Relaxed structures from a DFT study of the reaction SiHCl(g) + H* → SiH2Cl* (insertion in a surface bond) at a surface Ge atom next to Ge on H-covered Si(001)-2×1

They can include metastable forms and reference structures, such as a clean host or a free molecule. Learned potentials proposed many of the starting structures, and made any amorphous part.

A slab (ClGe2H49Si111), relaxed in r2SCAN+rVV10 with the first 64 atoms held:
163
Lattice="15.3748 0 0 0 15.3748 0 0 0 27.5" pbc="T T F"
H 1.922 0.789 6
H 5.766 0.789 6
H 9.609 0.789 6
H 13.453 0.789 6
H 1.922 3.055 6
H 5.766 3.055 6
H 9.609 3.055 6
H 13.453 3.055 6
H 1.922 4.633 6
H 5.766 4.633 6
H 9.609 4.633 6
H 13.453 4.633 6
H 1.922 6.899 6
H 5.766 6.899 6
H 9.609 6.899 6
H 13.453 6.899 6
H 1.922 8.476 6
H 5.766 8.476 6
H 9.609 8.476 6
H 13.453 8.476 6
H 1.922 10.742 6
H 5.766 10.742 6
H 9.609 10.742 6
H 13.453 10.742 6
H 1.922 12.32 6
H 5.766 12.32 6
H 9.609 12.32 6
H 13.453 12.32 6
H 1.922 14.586 6
H 5.766 14.586 6
H 9.609 14.586 6
H 13.453 14.586 6
Si 1.922 1.922 6.968
Si 5.766 1.922 6.968
Si 9.609 1.922 6.968
Si 13.453 1.922 6.968
Si 1.922 5.766 6.968
Si 5.766 5.766 6.968
Si 9.609 5.766 6.968
Si 13.453 5.766 6.968
Si 1.922 9.609 6.968
Si 5.766 9.609 6.968
Si 9.609 9.609 6.968
Si 13.453 9.609 6.968
Si 1.922 13.453 6.968
Si 5.766 13.453 6.968
Si 9.609 13.453 6.968
Si 13.453 13.453 6.968
Si 0 1.922 8.327
Si 3.844 1.922 8.327
Si 7.687 1.922 8.327
Si 11.531 1.922 8.327
Si 0 5.766 8.327
Si 3.844 5.766 8.327
Si 7.687 5.766 8.327
Si 11.531 5.766 8.327
Si 0 9.609 8.327
Si 3.844 9.609 8.327
Si 7.687 9.609 8.327
Si 11.531 9.609 8.327
Si 0 13.453 8.327
Si 3.844 13.453 8.327
Si 7.687 13.453 8.327
Si 11.531 13.453 8.327
Si 3.877 0 9.684
Si 7.652 0 9.684
Si 11.565 0.001 9.682
Si 15.344 0.001 9.682
Si 3.875 3.843 9.682
Si 7.653 3.844 9.684
Si 11.567 3.841 9.677
Si 15.346 3.842 9.68
Si 3.877 7.689 9.688
Si 7.653 7.688 9.689
Si 11.561 7.689 9.686
Si 15.344 7.688 9.686
Si 3.874 11.531 9.684
Si 7.65 11.53 9.688
Si 11.56 11.53 9.684
Si 15.346 11.531 9.683
Si 9.615 3.835 10.948
Si 1.923 0 10.958
Si 9.61 0 10.953
Si 1.923 3.843 10.958
Si 1.923 7.69 10.964
Si 9.608 7.691 10.967
Si 1.923 11.527 10.963
Si 9.606 11.528 10.963
Si 5.764 -0.001 11.128
Si 13.455 0.003 11.12
Si 5.761 3.844 11.126
Si 13.456 3.837 11.115
Si 5.765 7.694 11.136
Si 13.451 7.687 11.123
Si 5.759 11.531 11.131
Si 13.454 11.538 11.115
Si 1.923 1.922 12.274
Si 9.61 1.919 12.272
Si 1.923 5.764 12.274
Si 9.624 5.754 12.263
Si 1.93 9.609 12.288
Si 9.601 9.61 12.295
Si 1.922 13.453 12.273
Si 9.611 13.456 12.269
Si 5.762 1.922 12.529
Si 13.456 1.921 12.523
Si 5.748 5.766 12.528
Si 13.459 5.754 12.512
Si 5.744 9.616 12.548
Si 13.457 9.619 12.512
Si 5.762 13.453 12.533
Si 13.457 13.459 12.518
Si 7.796 5.711 13.729
Si 0.11 1.922 13.767
Si 3.732 1.923 13.772
Si 7.797 1.916 13.765
Si 11.425 1.915 13.761
Si 11.439 5.73 13.755
Si 0.103 5.759 13.757
Si 3.723 5.77 13.782
Si 0.1 9.616 13.759
Si 3.725 9.607 13.812
Si 11.438 9.645 13.758
Si 7.772 9.672 13.786
Si 0.107 13.456 13.763
Si 3.729 13.451 13.773
Si 7.801 13.463 13.762
Si 11.429 13.466 13.755
Ge 8.406 7.676 14.922
Si 0.715 0 14.986
Si 3.123 0 14.989
Si 8.409 0.002 14.986
Si 10.817 0.001 14.984
Si 0.713 3.844 14.987
Si 3.122 3.843 14.993
Si 8.412 3.828 14.991
Si 10.82 3.828 14.99
Si 0.681 7.687 14.972
Si 3.081 7.678 15.006
Ge 10.899 7.686 15.016
Si 0.703 11.535 14.986
Si 3.109 11.54 15.007
Si 8.429 11.571 15.011
Si 10.833 11.556 14.986
H 5.944 6.934 15.848
H 0.176 0 16.378
H 3.657 0.001 16.383
H 7.872 -0.001 16.379
H 11.357 0 16.376
H 0.172 3.846 16.378
H 3.656 3.843 16.387
H 7.864 3.85 16.379
H 11.359 3.834 16.381
H 3.532 7.644 16.425
H 0.133 7.681 16.361
H 0.154 11.537 16.374
H 3.62 11.571 16.406
H 7.929 11.611 16.411
H 11.379 11.554 16.375
H 11.401 7.678 16.466
H 8.031 7.591 16.585
Cl 5.879 9.492 16.903
Si 6.466 7.464 17.181

A slab (ClGe2H49Si111), relaxed in r2SCAN+rVV10 with the first 64 atoms held:
163
Lattice="15.3748 0 0 0 15.3748 0 0 0 27.5" pbc="T T F"
H 1.922 0.789 6
H 5.766 0.789 6
H 9.609 0.789 6
H 13.453 0.789 6
H 1.922 3.055 6
H 5.766 3.055 6
H 9.609 3.055 6
H 13.453 3.055 6
H 1.922 4.633 6
H 5.766 4.633 6
H 9.609 4.633 6
H 13.453 4.633 6
H 1.922 6.899 6
H 5.766 6.899 6
H 9.609 6.899 6
H 13.453 6.899 6
H 1.922 8.476 6
H 5.766 8.476 6
H 9.609 8.476 6
H 13.453 8.476 6
H 1.922 10.742 6
H 5.766 10.742 6
H 9.609 10.742 6
H 13.453 10.742 6
H 1.922 12.32 6
H 5.766 12.32 6
H 9.609 12.32 6
H 13.453 12.32 6
H 1.922 14.586 6
H 5.766 14.586 6
H 9.609 14.586 6
H 13.453 14.586 6
Si 1.922 1.922 6.968
Si 5.766 1.922 6.968
Si 9.609 1.922 6.968
Si 13.453 1.922 6.968
Si 1.922 5.766 6.968
Si 5.766 5.766 6.968
Si 9.609 5.766 6.968
Si 13.453 5.766 6.968
Si 1.922 9.609 6.968
Si 5.766 9.609 6.968
Si 9.609 9.609 6.968
Si 13.453 9.609 6.968
Si 1.922 13.453 6.968
Si 5.766 13.453 6.968
Si 9.609 13.453 6.968
Si 13.453 13.453 6.968
Si 0 1.922 8.327
Si 3.844 1.922 8.327
Si 7.687 1.922 8.327
Si 11.531 1.922 8.327
Si 0 5.766 8.327
Si 3.844 5.766 8.327
Si 7.687 5.766 8.327
Si 11.531 5.766 8.327
Si 0 9.609 8.327
Si 3.844 9.609 8.327
Si 7.687 9.609 8.327
Si 11.531 9.609 8.327
Si 0 13.453 8.327
Si 3.844 13.453 8.327
Si 7.687 13.453 8.327
Si 11.531 13.453 8.327
Si 3.875 0 9.683
Si 7.654 0 9.683
Si 11.567 0.001 9.682
Si 15.342 0 9.684
Si 3.872 3.842 9.68
Si 7.654 3.843 9.683
Si 11.566 3.843 9.682
Si 15.343 3.843 9.682
Si 3.876 7.688 9.685
Si 7.657 7.688 9.687
Si 11.562 7.688 9.688
Si 15.34 7.688 9.687
Si 3.875 11.531 9.683
Si 7.656 11.53 9.685
Si 11.566 11.53 9.684
Si 15.343 11.531 9.684
Si 1.922 -0.001 10.959
Si 9.612 0.002 10.951
Si 1.921 3.843 10.959
Si 9.61 3.841 10.954
Si 1.921 7.688 10.96
Si 9.609 7.693 10.97
Si 1.922 11.531 10.96
Si 9.612 11.532 10.96
Si 5.763 0 11.122
Si 13.454 -0.001 11.126
Si 5.76 3.836 11.117
Si 13.456 3.84 11.122
Si 5.767 7.689 11.128
Si 13.45 7.69 11.133
Si 5.764 11.533 11.124
Si 13.455 11.534 11.125
Si 1.921 1.921 12.274
Si 9.61 1.92 12.271
Si 1.921 5.765 12.274
Si 9.616 5.762 12.273
Si 1.922 9.61 12.278
Si 9.61 9.616 12.293
Si 1.923 13.453 12.275
Si 9.615 13.458 12.266
Si 5.763 1.92 12.526
Si 13.454 1.92 12.527
Si 5.75 5.757 12.514
Si 13.459 5.759 12.524
Si 5.757 9.614 12.53
Si 13.454 9.617 12.534
Si 5.763 13.455 12.523
Si 13.453 13.454 12.529
Si 7.78 5.711 13.737
Si 7.799 13.459 13.748
Si 0.11 1.921 13.768
Si 3.733 1.921 13.768
Si 7.796 1.912 13.763
Si 11.422 1.914 13.764
Si 11.431 5.735 13.763
Si 0.111 5.764 13.77
Si 3.731 5.764 13.77
Si 0.111 9.611 13.772
Si 3.732 9.611 13.775
Si 11.427 9.648 13.784
Si 7.781 9.665 13.776
Si 0.11 13.452 13.769
Si 3.735 13.453 13.769
Si 11.421 13.455 13.767
Ge 8.397 7.677 14.947
Si 0.718 -0.001 14.988
Si 3.127 -0.001 14.988
Si 0.718 3.842 14.989
Si 3.126 3.841 14.99
Si 8.406 3.823 14.989
Si 10.814 3.827 14.99
Si 0.719 7.687 14.99
Si 3.129 7.687 14.993
Ge 10.887 7.683 15.037
Si 0.72 11.533 14.992
Si 3.128 11.534 14.994
Si 8.395 11.569 15.01
Si 10.804 11.557 15.014
Si 8.404 15.369 14.981
Si 10.811 15.373 14.985
H 0.182 0 16.382
H 3.663 0.001 16.381
H 11.347 0.001 16.378
H 0.181 3.842 16.382
H 3.664 3.843 16.382
H 7.859 3.841 16.378
H 11.349 3.832 16.384
H 0.182 7.685 16.383
H 3.666 7.683 16.386
H 0.182 11.534 16.384
H 3.666 11.534 16.386
H 7.806 11.62 16.375
H 11.352 11.568 16.401
H 7.862 15.365 16.372
H 7.874 7.284 16.527
H 11.4 7.662 16.479
H 6.618 9.243 16.684
Si 7.301 8.323 17.691
Cl 9.079 9.456 17.969

A slab (ClGe2H49Si111), relaxed in r2SCAN+rVV10 with the first 64 atoms held:
163
Lattice="15.3748 0 0 0 15.3748 0 0 0 27.5" pbc="T T F"
H 1.922 0.789 6
H 5.766 0.789 6
H 9.609 0.789 6
H 13.453 0.789 6
H 1.922 3.055 6
H 5.766 3.055 6
H 9.609 3.055 6
H 13.453 3.055 6
H 1.922 4.633 6
H 5.766 4.633 6
H 9.609 4.633 6
H 13.453 4.633 6
H 1.922 6.899 6
H 5.766 6.899 6
H 9.609 6.899 6
H 13.453 6.899 6
H 1.922 8.476 6
H 5.766 8.476 6
H 9.609 8.476 6
H 13.453 8.476 6
H 1.922 10.742 6
H 5.766 10.742 6
H 9.609 10.742 6
H 13.453 10.742 6
H 1.922 12.32 6
H 5.766 12.32 6
H 9.609 12.32 6
H 13.453 12.32 6
H 1.922 14.586 6
H 5.766 14.586 6
H 9.609 14.586 6
H 13.453 14.586 6
Si 1.922 1.922 6.968
Si 5.766 1.922 6.968
Si 9.609 1.922 6.968
Si 13.453 1.922 6.968
Si 1.922 5.766 6.968
Si 5.766 5.766 6.968
Si 9.609 5.766 6.968
Si 13.453 5.766 6.968
Si 1.922 9.609 6.968
Si 5.766 9.609 6.968
Si 9.609 9.609 6.968
Si 13.453 9.609 6.968
Si 1.922 13.453 6.968
Si 5.766 13.453 6.968
Si 9.609 13.453 6.968
Si 13.453 13.453 6.968
Si 0 1.922 8.327
Si 3.844 1.922 8.327
Si 7.687 1.922 8.327
Si 11.531 1.922 8.327
Si 0 5.766 8.327
Si 3.844 5.766 8.327
Si 7.687 5.766 8.327
Si 11.531 5.766 8.327
Si 0 9.609 8.327
Si 3.844 9.609 8.327
Si 7.687 9.609 8.327
Si 11.531 9.609 8.327
Si 0 13.453 8.327
Si 3.844 13.453 8.327
Si 7.687 13.453 8.327
Si 11.531 13.453 8.327
Si 3.875 0.001 9.682
Si 7.653 0 9.683
Si 11.566 0.001 9.681
Si 15.345 0.001 9.681
Si 3.875 3.842 9.682
Si 7.655 3.843 9.684
Si 11.566 3.843 9.682
Si 15.344 3.843 9.683
Si 3.877 7.688 9.686
Si 7.656 7.689 9.689
Si 11.561 7.688 9.687
Si 15.342 7.688 9.686
Si 3.874 11.531 9.683
Si 7.654 11.53 9.686
Si 11.562 11.529 9.685
Si 15.344 11.531 9.684
Si 1.923 0.002 10.957
Si 9.61 0.001 10.951
Si 1.922 3.845 10.958
Si 9.612 3.842 10.955
Si 1.922 7.69 10.961
Si 9.609 7.688 10.97
Si 1.922 11.53 10.961
Si 9.608 11.525 10.963
Si 5.763 0 11.123
Si 13.457 0.006 11.118
Si 5.762 3.84 11.121
Si 13.456 3.843 11.123
Si 5.765 7.688 11.131
Si 13.45 7.687 11.128
Si 5.762 11.532 11.124
Si 13.454 11.532 11.123
Si 1.922 1.923 12.273
Si 9.609 1.919 12.271
Si 1.923 5.767 12.275
Si 9.615 5.759 12.276
Si 1.925 9.61 12.281
Si 9.602 9.611 12.298
Si 1.923 13.455 12.272
Si 9.617 13.454 12.266
Si 5.764 1.92 12.526
Si 13.456 1.923 12.525
Si 5.76 5.758 12.523
Si 13.456 5.761 12.527
Si 5.75 9.616 12.532
Si 13.454 9.612 12.528
Si 5.757 13.453 12.523
Si 13.463 13.461 12.514
Si 7.792 5.73 13.75
Si 7.795 13.465 13.747
Si 0.11 1.923 13.767
Si 3.734 1.923 13.768
Si 7.797 1.91 13.764
Si 11.423 1.92 13.762
Si 11.429 5.742 13.767
Si 0.111 5.766 13.768
Si 3.733 5.768 13.771
Si 0.108 9.609 13.769
Si 3.729 9.615 13.788
Si 7.77 9.601 13.782
Si 11.428 9.626 13.777
Si 0.11 13.457 13.763
Si 3.73 13.453 13.772
Si 11.437 13.476 13.752
Si 8.47 11.529 14.948
Si 0.717 0.002 14.986
Si 3.126 0.002 14.988
Si 10.817 0.005 14.984
Si 0.718 3.844 14.988
Si 3.126 3.845 14.988
Si 8.404 3.826 14.985
Si 10.812 3.83 14.989
Si 0.717 7.687 14.989
Si 3.127 7.687 14.999
Ge 8.364 7.656 15.042
Ge 10.849 7.681 15.043
Si 0.707 11.536 14.983
Si 3.113 11.539 15
Si 10.865 11.565 14.987
Si 8.41 15.369 14.984
H 7.826 12.023 16.334
H 0.179 -0.001 16.379
H 3.66 0.002 16.382
H 0.181 3.843 16.381
H 3.662 3.843 16.382
H 7.863 3.833 16.377
H 11.349 3.828 16.382
H 0.175 7.686 16.381
H 3.657 7.68 16.393
H 0.164 11.539 16.374
H 3.621 11.558 16.399
H 11.364 11.579 16.393
H 7.87 15.356 16.376
H 11.355 15.371 16.377
H 7.795 7.608 16.463
H 11.409 7.68 16.472
Si 8.154 10.54 17.234
Cl 6.093 10.057 17.309
H 8.205 11.659 18.25
